Relaxed structures: ZrSe2I2

In a sheet of ZrSe2I2, one Se atom in 12 (site 1 of 2) was replaced by P, As or Te. All runs used one cell of 30 atoms, in which the atoms and the in-plane lattice relaxed.

A sheet of ZrSe2I2, relaxed in HSE06:
30
Lattice="11.0742 6.3972 0 -11.0742 6.3972 0 0 0 17.3824" pbc="T T F"
Se -10.976 6.397 6.559
Se -3.593 6.397 6.559
Se 3.79 6.397 6.559
I -2.344 2.653 6.966
I -6.036 3.744 6.966
I 1.347 3.744 6.966
I -6.036 9.05 6.966
I 1.347 9.05 6.966
I -2.344 10.141 6.966
Se -9.124 6.397 7.95
Se -1.741 6.397 7.95
Se 5.642 6.397 7.95
Zr 0 1.745 8.691
Zr -3.691 4.652 8.691
Zr 3.691 4.652 8.691
Zr -3.691 8.142 8.691
Zr 3.691 8.142 8.691
Zr 0 11.049 8.691
Se -5.642 6.397 9.433
Se 1.741 6.397 9.433
Se 9.124 6.397 9.433
I 2.344 2.653 10.416
I -1.347 3.744 10.416
I 6.036 3.744 10.416
I -1.347 9.05 10.416
I 6.036 9.05 10.416
I 2.344 10.141 10.416
Se -3.79 6.397 10.823
Se 3.593 6.397 10.823
Se 10.976 6.397 10.823

A sheet of ZrSe2I2, relaxed in PBEsol:
30
Lattice="10.825 6.3146 0 -10.825 6.3146 0 0 0 17.3824" pbc="T T F"
Se -10.717 6.315 6.556
Se -3.5 6.315 6.556
Se 3.716 6.315 6.556
I -2.32 2.59 6.977
I -5.928 3.725 6.977
I 1.288 3.725 6.977
I -5.928 8.905 6.977
I 1.288 8.905 6.977
I -2.32 10.039 6.977
Se -8.858 6.315 7.969
Se -1.642 6.315 7.969
Se 5.575 6.315 7.969
Zr 0 1.721 8.691
Zr -3.608 4.594 8.691
Zr 3.608 4.594 8.691
Zr -3.608 8.035 8.691
Zr 3.608 8.035 8.691
Zr 0 10.909 8.691
Se -5.575 6.315 9.413
Se 1.642 6.315 9.413
Se 8.858 6.315 9.413
I 2.32 2.59 10.406
I -1.288 3.725 10.406
I 5.928 3.725 10.406
I -1.288 8.905 10.406
I 5.928 8.905 10.406
I 2.32 10.039 10.406
Se -3.716 6.315 10.826
Se 3.5 6.315 10.826
Se 10.717 6.315 10.826

A sheet of ZrSe2I2, relaxed in r2SCAN:
30
Lattice="11.0983 6.4169 0 -11.0983 6.4169 0 0 0 17.3824" pbc="T T F"
Se -10.998 6.417 6.549
Se -3.6 6.417 6.549
Se 3.799 6.417 6.549
I -2.376 2.646 6.957
I -6.076 3.771 6.957
I 1.323 3.771 6.957
I -6.076 9.062 6.957
I 1.323 9.062 6.957
I -2.376 10.188 6.957
Se -9.137 6.417 7.942
Se -1.738 6.417 7.942
Se 5.661 6.417 7.942
Zr 0 1.752 8.691
Zr -3.699 4.665 8.691
Zr 3.699 4.665 8.691
Zr -3.699 8.169 8.691
Zr 3.699 8.169 8.691
Zr 0 11.082 8.691
Se -5.661 6.417 9.44
Se 1.738 6.417 9.44
Se 9.137 6.417 9.44
I 2.376 2.646 10.425
I -1.323 3.771 10.425
I 6.076 3.771 10.425
I -1.323 9.062 10.425
I 6.076 9.062 10.425
I 2.376 10.188 10.425
Se -3.799 6.417 10.834
Se 3.6 6.417 10.834
Se 10.998 6.417 10.834

P substituting for Se (site 1 of 2) in a sheet of ZrSe2I2, 1 in 12, spin-polarized, relaxed in HSE06:
30
Lattice="11.0872 6.4418 0 -11.0872 6.4418 0 0 0 17.3824" pbc="T T F"
Se 3.83 6.442 6.541
Se -3.6 6.442 6.59
P 11.047 6.442 6.794
I 1.373 3.803 6.926
I 1.373 9.081 6.926
I -2.337 2.747 6.967
I -6.046 3.783 6.981
I -6.046 9.101 6.981
I -2.337 10.137 6.967
Se -9.225 6.442 7.891
Se 5.674 6.442 7.943
Se -1.754 6.442 7.988
Zr 0.019 1.856 8.673
Zr -3.708 4.696 8.719
Zr 3.716 4.697 8.673
Zr -3.708 8.188 8.719
Zr 3.716 8.187 8.673
Zr 0.019 11.027 8.673
Se 9.188 6.442 9.338
Se 1.761 6.442 9.406
Se -5.665 6.442 9.455
I 2.363 2.71 10.397
I 6.052 3.787 10.41
I 6.052 9.097 10.41
I 2.363 10.173 10.397
I -1.374 3.773 10.454
I -1.374 9.111 10.454
Se 11.009 6.442 10.738
Se -3.815 6.442 10.85
Se 3.608 6.442 10.803

P substituting for Se (site 1 of 2) in a sheet of ZrSe2I2, 1 in 12, spin-polarized, relaxed in PBEsol:
30
Lattice="10.8205 6.3616 0 -10.8205 6.3616 0 0 0 17.3824" pbc="T T F"
Se 3.751 6.362 6.539
Se -3.506 6.362 6.588
P 10.788 6.362 6.785
I 1.306 3.796 6.938
I 1.306 8.927 6.938
I -2.316 2.68 6.977
I -5.939 3.774 6.999
I -5.939 8.949 6.999
I -2.316 10.043 6.977
Se -8.934 6.362 7.896
Se -1.651 6.362 8.002
Se 5.601 6.362 7.964
Zr 0.019 1.828 8.666
Zr -3.619 4.641 8.72
Zr 3.625 4.642 8.674
Zr -3.619 8.083 8.72
Zr 3.625 8.081 8.674
Zr 0.019 10.895 8.666
Se 8.9 6.362 9.339
Se -5.59 6.362 9.446
Se 1.656 6.362 9.392
I 2.338 2.645 10.383
I -1.307 3.758 10.439
I 5.941 3.775 10.399
I 5.941 8.948 10.399
I -1.307 8.965 10.439
I 2.338 10.079 10.383
Se 10.749 6.362 10.731
Se 3.51 6.362 10.809
Se -3.728 6.362 10.856

P substituting for Se (site 1 of 2) in a sheet of ZrSe2I2, 1 in 12, spin-polarized, relaxed in r2SCAN:
30
Lattice="11.1048 6.4621 0 -11.1048 6.4621 0 0 0 17.3824" pbc="T T F"
Se 3.835 6.462 6.531
Se -3.608 6.462 6.576
P 11.08 6.462 6.791
I 1.343 3.833 6.919
I 1.343 9.091 6.919
I -2.371 2.733 6.959
I -6.087 3.811 6.971
I -6.087 9.113 6.971
I -2.371 10.192 6.959
Se -9.219 6.462 7.886
Se 5.69 6.462 7.933
Se -1.751 6.462 7.973
Zr 0.021 1.86 8.672
Zr -3.715 4.709 8.715
Zr 3.721 4.71 8.673
Zr -3.715 8.215 8.715
Zr 3.721 8.214 8.673
Zr 0.021 11.064 8.672
Se 1.756 6.462 9.416
Se 9.191 6.462 9.366
Se -5.683 6.462 9.461
I 2.391 2.705 10.407
I 6.09 3.815 10.417
I 6.09 9.11 10.417
I 2.391 10.219 10.407
I -1.347 3.806 10.458
I -1.347 9.119 10.458
Se 3.614 6.462 10.814
Se 11.036 6.462 10.75
Se -3.822 6.462 10.856

As substituting for Se (site 1 of 2) in a sheet of ZrSe2I2, 1 in 12, spin-polarized, relaxed in HSE06:
30
Lattice="11.0848 6.4553 0 -11.0848 6.4553 0 0 0 17.3824" pbc="T T F"
Se -3.61 6.455 6.607
Se 3.841 6.455 6.561
As 11.013 6.455 6.616
I 1.383 3.828 6.933
I 1.383 9.083 6.933
I -2.332 2.787 6.962
I -6.046 3.788 7.001
I -6.046 9.122 7.001
I -2.332 10.124 6.962
Se -9.231 6.455 7.897
Se -1.761 6.455 7.999
Se 5.683 6.455 7.965
Zr 0.025 1.869 8.66
Zr -3.712 4.709 8.735
Zr 3.721 4.709 8.69
Zr -3.712 8.201 8.735
Zr 3.721 8.201 8.69
Zr 0.025 11.042 8.66
Se 9.194 6.455 9.262
Se 1.767 6.455 9.422
Se -5.667 6.455 9.479
I 2.36 2.711 10.399
I 6.054 3.793 10.427
I 6.054 9.117 10.427
I 2.36 10.2 10.399
I -1.369 3.774 10.452
I -1.369 9.136 10.452
Se 10.969 6.455 10.722
Se 3.612 6.455 10.821
Se -3.811 6.455 10.867

As substituting for Se (site 1 of 2) in a sheet of ZrSe2I2, 1 in 12, spin-polarized, relaxed in PBEsol:
30
Lattice="10.8159 6.3746 0 -10.8159 6.3746 0 0 0 17.3824" pbc="T T F"
Se -3.517 6.375 6.602
Se 3.759 6.375 6.557
As 10.752 6.375 6.617
I 1.314 3.819 6.947
I 1.314 8.93 6.947
I -2.309 2.717 6.973
I -5.938 3.778 7.015
I -5.938 8.971 7.015
I -2.309 10.032 6.973
Se -8.937 6.375 7.905
Se -1.657 6.375 8.01
Se 5.608 6.375 7.983
Zr 0.024 1.84 8.658
Zr -3.624 4.654 8.735
Zr 3.63 4.655 8.69
Zr -3.624 8.095 8.735
Zr 3.63 8.095 8.69
Zr 0.024 10.909 8.658
Se 8.905 6.375 9.273
Se 1.661 6.375 9.408
Se -5.593 6.375 9.463
I 2.335 2.647 10.386
I -1.301 3.763 10.437
I 5.943 3.781 10.412
I -1.301 8.986 10.437
I 5.943 8.969 10.412
I 2.335 10.102 10.386
Se 10.713 6.375 10.719
Se 3.515 6.375 10.825
Se -3.727 6.375 10.869

As substituting for Se (site 1 of 2) in a sheet of ZrSe2I2, 1 in 12, spin-polarized, relaxed in r2SCAN:
30
Lattice="11.1021 6.4746 0 -11.1021 6.4746 0 0 0 17.3824" pbc="T T F"
Se 3.846 6.475 6.55
Se -3.618 6.475 6.591
As 11.046 6.475 6.615
I 1.352 3.857 6.927
I 1.352 9.092 6.927
I -2.367 2.771 6.954
I -6.087 3.815 6.989
I -6.087 9.134 6.989
I -2.367 10.178 6.954
Se -9.225 6.475 7.894
Se -1.756 6.475 7.984
Se 5.699 6.475 7.955
Zr 0.026 1.873 8.661
Zr -3.718 4.722 8.73
Zr 3.726 4.722 8.69
Zr -3.718 8.227 8.73
Zr 3.726 8.227 8.69
Zr 0.026 11.077 8.661
Se 9.198 6.475 9.292
Se 1.761 6.475 9.433
Se -5.685 6.475 9.481
I 2.388 2.706 10.409
I 6.092 3.819 10.433
I 6.092 9.13 10.433
I 2.388 10.243 10.409
I -1.343 3.806 10.457
I -1.343 9.143 10.457
Se 10.998 6.475 10.736
Se 3.619 6.475 10.832
Se -3.819 6.475 10.872

Te substituting for Se (site 1 of 2) in a sheet of ZrSe2I2, 1 in 12, relaxed in HSE06:
30
Lattice="11.0776 6.4234 0 -11.0776 6.4234 0 0 0 17.3824" pbc="T T F"
Te -10.92 6.423 6.265
Se -3.621 6.423 6.588
Se 3.81 6.423 6.587
I -2.354 2.716 6.963
I -6.051 3.761 7
I 1.357 3.797 6.974
I 1.357 9.05 6.974
I -6.051 9.086 7
I -2.354 10.131 6.963
Se -9.111 6.423 7.982
Se -1.761 6.423 7.968
Se 5.657 6.423 7.985
Zr 0.007 1.772 8.659
Zr -3.707 4.678 8.719
Zr 3.699 4.679 8.717
Zr -3.707 8.169 8.719
Zr 3.699 8.168 8.717
Zr 0.007 11.075 8.659
Se 9.149 6.423 9.324
Se -5.652 6.423 9.479
Se 1.749 6.423 9.458
I 2.334 2.67 10.417
I -1.351 3.744 10.413
I 6.036 3.757 10.442
I -1.351 9.103 10.413
I 6.036 9.09 10.442
I 2.334 10.177 10.417
Se 10.945 6.423 10.786
Se -3.785 6.423 10.852
Se 3.6 6.423 10.851

Te substituting for Se (site 1 of 2) in a sheet of ZrSe2I2, 1 in 12, relaxed in PBEsol:
30
Lattice="10.8245 6.3407 0 -10.8245 6.3407 0 0 0 17.3824" pbc="T T F"
Te -10.656 6.341 6.274
Se -3.53 6.341 6.582
Se 3.733 6.341 6.583
I -2.329 2.65 6.973
I -5.944 3.741 7.008
I 1.296 3.777 6.985
I -5.944 8.941 7.008
I 1.296 8.904 6.985
I -2.329 10.032 6.973
Se -8.836 6.341 8.006
Se -1.662 6.341 7.981
Se 5.589 6.341 8.001
Zr 0.008 1.745 8.663
Zr -3.625 4.62 8.717
Zr 3.615 4.621 8.716
Zr -3.625 8.061 8.717
Zr 3.615 8.061 8.716
Zr 0.008 10.936 8.663
Se 8.877 6.341 9.314
Se 1.649 6.341 9.44
Se -5.586 6.341 9.459
I 2.309 2.608 10.409
I -1.291 3.727 10.4
I 5.929 3.738 10.429
I 5.929 8.943 10.429
I -1.291 8.954 10.4
I 2.309 10.074 10.409
Se 10.686 6.341 10.79
Se -3.71 6.341 10.852
Se 3.509 6.341 10.853

Te substituting for Se (site 1 of 2) in a sheet of ZrSe2I2, 1 in 12, relaxed in r2SCAN:
30
Lattice="11.0996 6.4444 0 -11.0996 6.4444 0 0 0 17.3824" pbc="T T F"
Te -10.934 6.444 6.249
Se -3.629 6.444 6.577
Se 3.819 6.444 6.578
I -2.388 2.709 6.953
I -6.092 3.789 6.991
I 1.331 3.83 6.967
I -6.092 9.1 6.991
I 1.331 9.059 6.967
I -2.388 10.18 6.953
Se -9.12 6.444 7.977
Se -1.758 6.444 7.958
Se 5.677 6.444 7.978
Zr 0.008 1.779 8.659
Zr -3.715 4.692 8.718
Zr 3.707 4.693 8.718
Zr -3.715 8.197 8.718
Zr 3.707 8.196 8.718
Zr 0.008 11.11 8.659
Se 9.16 6.444 9.33
Se -5.671 6.444 9.487
Se 1.746 6.444 9.47
I 2.365 2.663 10.427
I -1.327 3.772 10.421
I -1.327 9.117 10.421
I 2.365 10.226 10.427
I 6.077 3.785 10.451
I 6.077 9.104 10.451
Se 10.965 6.444 10.796
Se -3.793 6.444 10.862
Se 3.609 6.444 10.863
